Relaxed structures from a DFT study of SiH2I adsorbed on Si-terminated hexagonal MoSi2(10-11)

They can include metastable forms and reference structures, such as a clean host or a free molecule. Learned potentials proposed many of the starting structures, and made any amorphous part.

A slab (H2IMo18Si43), relaxed in rev-vdW-DF2 with the first 27 atoms held:
64
Lattice="10.3614 0 0 -1.1248 10.3002 0 0 0 22.5" pbc="T T F"
Si 4.466 0.665 6
Si 9.451 2.389 6.018
Si 7.545 4.098 6
Si 2.169 5.822 6.018
Si 0.262 7.532 6
Si 5.248 9.255 6.018
Si 1.502 1.751 6.596
Si 4.58 5.184 6.596
Si 7.659 8.617 6.596
Si 7.383 1.099 7.139
Mo 5.476 2.832 7.148
Si 0.1 4.532 7.139
Mo 8.555 6.265 7.148
Si 3.179 7.965 7.139
Mo 1.273 9.699 7.148
Mo 9.818 0.487 7.717
Mo 2.536 3.92 7.717
Mo 5.614 7.354 7.717
Si 3.408 1.566 8.296
Mo 8.417 3.292 8.287
Si 6.487 4.999 8.296
Mo 1.134 6.726 8.287
Si -0.796 8.433 8.296
Mo 4.213 10.159 8.287
Si 0.491 2.657 8.839
Si 3.57 6.09 8.839
Si 6.649 9.524 8.839
Si 1.393 0.369 9.367
Si 6.366 2.098 9.424
Si 4.462 3.812 9.376
Si 9.439 5.534 9.419
Si 7.546 7.237 9.368
Si 2.168 8.973 9.411
Si 8.765 1.474 10.04
Si 1.481 4.903 10.077
Si 4.56 8.342 10.074
Mo 2.364 2.543 10.525
Mo 5.427 5.984 10.486
Mo 8.495 9.426 10.485
Si 4.262 0.854 10.642
Si 7.347 4.271 10.614
Si 0.064 7.686 10.561
Mo 6.699 0.189 11.14
Mo 9.771 3.625 11.136
Mo 2.49 7.059 11.167
Mo 8.348 6.504 11.605
Mo 1.023 9.873 11.588
Mo 5.317 3.096 11.684
Si 0.243 1.269 11.837
Si 3.35 4.693 11.846
Si 6.474 8.173 11.827
Si 7.742 2.322 12.199
Si 0.367 5.848 12.237
Si 3.445 9.254 12.217
Si 1.361 3.515 12.818
Si 4.489 6.933 12.808
Si 9.37 8.589 12.818
Si 8.748 0.016 12.875
Si 6.352 5.501 12.876
Si 2.568 1.516 13.044
H 5.876 3.918 13.233
Si 4.639 2.165 13.971
H 5.283 0.983 14.636
I 4.255 3.731 15.885

A slab (H2IMo18Si43), relaxed in rev-vdW-DF2 with the first 27 atoms held:
64
Lattice="10.3614 0 0 -1.1248 10.3002 0 0 0 22.5" pbc="T T F"
Si 4.466 0.665 6
Si 9.451 2.389 6.018
Si 7.545 4.098 6
Si 2.169 5.822 6.018
Si 0.262 7.532 6
Si 5.248 9.255 6.018
Si 1.502 1.751 6.596
Si 4.58 5.184 6.596
Si 7.659 8.617 6.596
Si 7.383 1.099 7.139
Mo 5.476 2.832 7.148
Si 0.1 4.532 7.139
Mo 8.555 6.265 7.148
Si 3.179 7.965 7.139
Mo 1.273 9.699 7.148
Mo 9.818 0.487 7.717
Mo 2.536 3.92 7.717
Mo 5.614 7.354 7.717
Si 3.408 1.566 8.296
Mo 8.417 3.292 8.287
Si 6.487 4.999 8.296
Mo 1.134 6.726 8.287
Si -0.796 8.433 8.296
Mo 4.213 10.159 8.287
Si 0.491 2.657 8.839
Si 3.57 6.09 8.839
Si 6.649 9.524 8.839
Si 1.382 0.375 9.387
Si 6.364 2.104 9.418
Si 4.466 3.803 9.368
Si 9.459 5.536 9.419
Si 7.555 7.231 9.366
Si 2.151 8.971 9.427
Si 4.559 8.333 10.023
Si 8.771 1.471 10.08
Si 1.489 4.905 10.075
Mo 2.343 2.553 10.478
Mo 5.426 5.99 10.48
Mo 8.52 9.406 10.528
Si 4.271 0.842 10.61
Si 7.35 4.247 10.556
Si 0.064 7.722 10.672
Mo 6.695 0.196 11.121
Mo 2.513 7.052 11.125
Mo 9.782 3.612 11.182
Mo 5.264 3.067 11.601
Mo 8.306 6.43 11.588
Mo 1.144 9.949 11.707
Si 3.393 4.724 11.846
Si 6.383 8.133 11.814
Si 0.3 1.241 11.857
Si 7.642 2.426 12.236
Si 0.359 5.816 12.23
Si 3.573 9.198 12.177
Si 8.626 0.095 12.807
Si 3.254 1.886 12.821
Si 1.461 3.47 12.816
Si 6.291 5.14 12.814
Si 4.552 6.873 12.868
Si 8.649 8.372 13.023
H 1.63 9.873 13.473
Si 0.234 9.138 14.058
I 1.185 7.074 15.18
H 0.021 10.042 15.227

A slab (H2IMo18Si43), relaxed in rev-vdW-DF2 with the first 27 atoms held:
64
Lattice="10.3614 0 0 -1.1248 10.3002 0 0 0 22.5" pbc="T T F"
Si 4.466 0.665 6
Si 9.451 2.389 6.018
Si 7.545 4.098 6
Si 2.169 5.822 6.018
Si 0.262 7.532 6
Si 5.248 9.255 6.018
Si 1.502 1.751 6.596
Si 4.58 5.184 6.596
Si 7.659 8.617 6.596
Si 7.383 1.099 7.139
Mo 5.476 2.832 7.148
Si 0.1 4.532 7.139
Mo 8.555 6.265 7.148
Si 3.179 7.965 7.139
Mo 1.273 9.699 7.148
Mo 9.818 0.487 7.717
Mo 2.536 3.92 7.717
Mo 5.614 7.354 7.717
Si 3.408 1.566 8.296
Mo 8.417 3.292 8.287
Si 6.487 4.999 8.296
Mo 1.134 6.726 8.287
Si -0.796 8.433 8.296
Mo 4.213 10.159 8.287
Si 0.491 2.657 8.839
Si 3.57 6.09 8.839
Si 6.649 9.524 8.839
Si 1.368 0.373 9.37
Si 6.365 2.099 9.433
Si 4.472 3.8 9.377
Si 9.448 5.531 9.429
Si 7.556 7.235 9.366
Si 2.169 8.971 9.422
Si 4.584 8.334 10.044
Si 8.775 1.49 10.092
Si 1.499 4.894 10.073
Mo 2.344 2.532 10.492
Mo 5.43 5.984 10.482
Mo 8.512 9.426 10.468
Si 4.275 0.83 10.612
Si 7.353 4.269 10.579
Si 0.07 7.689 10.6
Mo 2.518 7.058 11.111
Mo 6.723 0.181 11.181
Mo 9.786 3.635 11.202
Mo 5.258 3.051 11.618
Mo 8.34 6.486 11.596
Mo 1.069 9.892 11.671
Si 6.463 8.123 11.811
Si 0.33 1.286 11.859
Si 3.382 4.716 11.863
Si 7.649 2.438 12.242
Si 3.532 9.194 12.177
Si 0.396 5.848 12.29
Si 8.789 0.066 12.817
Si 1.5 3.473 12.831
Si 6.322 5.169 12.833
Si 4.558 6.867 12.848
Si 9.222 8.563 12.793
Si 3.204 1.778 12.862
Si 1.346 9.388 14.115
H 2.747 9.309 14.696
I 0.996 6.745 14.888
H 0.522 9.957 15.232

A slab (H2IMo18Si43), relaxed in rev-vdW-DF2 with the first 27 atoms held:
64
Lattice="10.3614 0 0 -1.1248 10.3002 0 0 0 22.5" pbc="T T F"
Si 4.466 0.665 6
Si 9.451 2.389 6.018
Si 7.545 4.098 6
Si 2.169 5.822 6.018
Si 0.262 7.532 6
Si 5.248 9.255 6.018
Si 1.502 1.751 6.596
Si 4.58 5.184 6.596
Si 7.659 8.617 6.596
Si 7.383 1.099 7.139
Mo 5.476 2.832 7.148
Si 0.1 4.532 7.139
Mo 8.555 6.265 7.148
Si 3.179 7.965 7.139
Mo 1.273 9.699 7.148
Mo 9.818 0.487 7.717
Mo 2.536 3.92 7.717
Mo 5.614 7.354 7.717
Si 3.408 1.566 8.296
Mo 8.417 3.292 8.287
Si 6.487 4.999 8.296
Mo 1.134 6.726 8.287
Si -0.796 8.433 8.296
Mo 4.213 10.159 8.287
Si 0.491 2.657 8.839
Si 3.57 6.09 8.839
Si 6.649 9.524 8.839
Si 1.384 0.388 9.344
Si 6.354 2.106 9.418
Si 4.465 3.799 9.375
Si 9.449 5.536 9.42
Si 7.546 7.234 9.375
Si 2.163 8.957 9.425
Si 8.765 1.475 10.07
Si 1.49 4.911 10.085
Si 4.569 8.349 10.089
Mo 2.346 2.549 10.473
Mo 5.422 5.985 10.472
Mo 8.527 9.42 10.497
Si 7.343 4.259 10.571
Si 0.059 7.702 10.608
Si 4.263 0.796 10.653
Mo 6.729 0.213 11.117
Mo 9.779 3.634 11.173
Mo 2.507 7.055 11.156
Mo 5.264 3.04 11.61
Mo 8.316 6.459 11.609
Mo 1.034 9.939 11.626
Si 0.304 1.302 11.835
Si 3.402 4.709 11.853
Si 6.407 8.132 11.863
Si 7.66 2.433 12.227
Si 0.376 5.836 12.231
Si 3.404 9.234 12.353
Si 8.706 0.102 12.767
Si 3.187 1.791 12.834
Si 1.474 3.479 12.819
Si 6.285 5.151 12.815
Si 4.56 6.85 12.837
Si 8.996 8.472 12.922
H 3.84 9.564 13.753
Si 0.559 9.431 14.016
H 1.296 0.062 15.121
I 1.46 7.503 15.366

A slab (H2IMo18Si43), relaxed in rev-vdW-DF2 with the first 27 atoms held:
64
Lattice="10.3614 0 0 -1.1248 10.3002 0 0 0 22.5" pbc="T T F"
Si 4.466 0.665 6
Si 9.451 2.389 6.018
Si 7.545 4.098 6
Si 2.169 5.822 6.018
Si 0.262 7.532 6
Si 5.248 9.255 6.018
Si 1.502 1.751 6.596
Si 4.58 5.184 6.596
Si 7.659 8.617 6.596
Si 7.383 1.099 7.139
Mo 5.476 2.832 7.148
Si 0.1 4.532 7.139
Mo 8.555 6.265 7.148
Si 3.179 7.965 7.139
Mo 1.273 9.699 7.148
Mo 9.818 0.487 7.717
Mo 2.536 3.92 7.717
Mo 5.614 7.354 7.717
Si 3.408 1.566 8.296
Mo 8.417 3.292 8.287
Si 6.487 4.999 8.296
Mo 1.134 6.726 8.287
Si -0.796 8.433 8.296
Mo 4.213 10.159 8.287
Si 0.491 2.657 8.839
Si 3.57 6.09 8.839
Si 6.649 9.524 8.839
Si 1.394 0.361 9.377
Si 6.37 2.109 9.421
Si 4.473 3.809 9.372
Si 9.442 5.543 9.429
Si 7.546 7.24 9.366
Si 2.149 8.954 9.444
Si 8.773 1.483 10.078
Si 1.5 4.903 10.066
Si 4.564 8.355 10.099
Mo 2.342 2.544 10.475
Mo 5.398 5.997 10.496
Mo 8.506 9.428 10.465
Si 4.277 0.845 10.562
Si 7.352 4.273 10.573
Si 0.073 7.688 10.631
Mo 6.708 0.216 11.157
Mo 9.789 3.617 11.176
Mo 2.523 7.031 11.267
Mo 5.269 3.039 11.608
Mo 8.319 6.491 11.586
Mo 1.054 9.915 11.633
Si 0.318 1.268 11.835
Si 3.383 4.659 11.795
Si 6.5 8.192 11.829
Si 7.673 2.421 12.235
Si 3.486 9.379 12.241
Si 0.293 5.773 12.304
Si 8.755 0.05 12.833
Si 3.244 1.725 12.822
Si 1.496 3.405 12.822
Si 6.351 5.112 12.818
Si 9.297 8.606 12.815
Si 4.736 6.933 12.877
Si 2.217 6.763 13.746
H 0.537 6.12 13.87
H 2.598 5.614 14.623
I 1.92 8.6 15.427
